Relaxed structures: Mg3N2

In Mg3N2, every Mg atom was replaced by Ca or Zn. Each began in the structure of Mg3N2, and the atoms and the lattice relaxed within its symmetry.

Mg3N2 (P63/mmc), relaxed in PBEsol (VASP):
{"group": "P6_3/mmc", "cell": {"a": 3.46, "c": 12.118}, "sites": [["Mg", "2b", 0, 0, 0.25], ["Mg", "4f", "1/3", "2/3", 0.0795], ["N", "2a", 0, 0, 0], ["N", "2c", "1/3", "2/3", 0.25]]}

Mg3N2 (P63/mmc), relaxed in PBEsol+D3(BJ) (GPAW):
{"group": "P6_3/mmc", "cell": {"a": 3.433, "c": 11.991}, "sites": [["Mg", "2b", 0, 0, 0.25], ["Mg", "4f", "1/3", "2/3", 0.0793], ["N", "2a", 0, 0, 0], ["N", "2c", "1/3", "2/3", 0.25]]}

Mg3N2 (P63/mmc), relaxed in SCAN+rVV10 (VASP):
{"group": "P6_3/mmc", "cell": {"a": 3.444, "c": 12.024}, "sites": [["Mg", "2b", 0, 0, 0.25], ["Mg", "4f", "1/3", "2/3", 0.0793], ["N", "2a", 0, 0, 0], ["N", "2c", "1/3", "2/3", 0.25]]}

Mg3N2 (P63/mmc), relaxed in LDA (SIESTA):
{"group": "P6_3/mmc", "cell": {"a": 3.442, "c": 12.092}, "sites": [["Mg", "2b", 0, 0, 0.25], ["Mg", "4f", "1/3", "2/3", 0.0795], ["N", "2a", 0, 0, 0], ["N", "2c", "1/3", "2/3", 0.25]]}

Ca3N2 (P63/mmc), relaxed in PBEsol (VASP):
{"group": "P6_3/mmc", "cell": {"a": 3.957, "c": 13.765}, "sites": [["Ca", "2b", 0, 0, 0.25], ["Ca", "4f", "1/3", "2/3", 0.0789], ["N", "2a", 0, 0, 0], ["N", "2c", "1/3", "2/3", 0.25]]}

Ca3N2 (P63/mmc), relaxed in PBEsol+D3(BJ) (GPAW):
{"group": "P6_3/mmc", "cell": {"a": 3.924, "c": 13.59}, "sites": [["Ca", "2b", 0, 0, 0.25], ["Ca", "4f", "1/3", "2/3", 0.0787], ["N", "2a", 0, 0, 0], ["N", "2c", "1/3", "2/3", 0.25]]}

Zn3N2 (P63/mmc), relaxed in PBEsol (VASP):
{"group": "P6_3/mmc", "cell": {"a": 3.362, "c": 11.838}, "sites": [["N", "2a", 0, 0, 0], ["N", "2c", "1/3", "2/3", 0.25], ["Zn", "2b", 0, 0, 0.25], ["Zn", "4f", "1/3", "2/3", 0.0789]]}

Zn3N2 (P63/mmc), relaxed in PBEsol+D3(BJ) (GPAW):
{"group": "P6_3/mmc", "cell": {"a": 3.333, "c": 11.703}, "sites": [["N", "2a", 0, 0, 0], ["N", "2c", "1/3", "2/3", 0.25], ["Zn", "2b", 0, 0, 0.25], ["Zn", "4f", "1/3", "2/3", 0.0788]]}

Zn3N2 (P63/mmc), relaxed in r2SCAN (VASP):
{"group": "P6_3/mmc", "cell": {"a": 3.372, "c": 11.885}, "sites": [["N", "2a", 0, 0, 0], ["N", "2c", "1/3", "2/3", 0.25], ["Zn", "2b", 0, 0, 0.25], ["Zn", "4f", "1/3", "2/3", 0.079]]}

Zn3N2 (P63/mmc), relaxed in SCAN+rVV10 (VASP):
{"group": "P6_3/mmc", "cell": {"a": 3.361, "c": 11.772}, "sites": [["N", "2a", 0, 0, 0], ["N", "2c", "1/3", "2/3", 0.25], ["Zn", "2b", 0, 0, 0.25], ["Zn", "4f", "1/3", "2/3", 0.0781]]}

Zn3N2 (P63/mmc), relaxed in LDA (SIESTA):
{"group": "P6_3/mmc", "cell": {"a": 3.321, "c": 11.705}, "sites": [["N", "2a", 0, 0, 0], ["N", "2c", "1/3", "2/3", 0.25], ["Zn", "2b", 0, 0, 0.25], ["Zn", "4f", "1/3", "2/3", 0.0792]]}
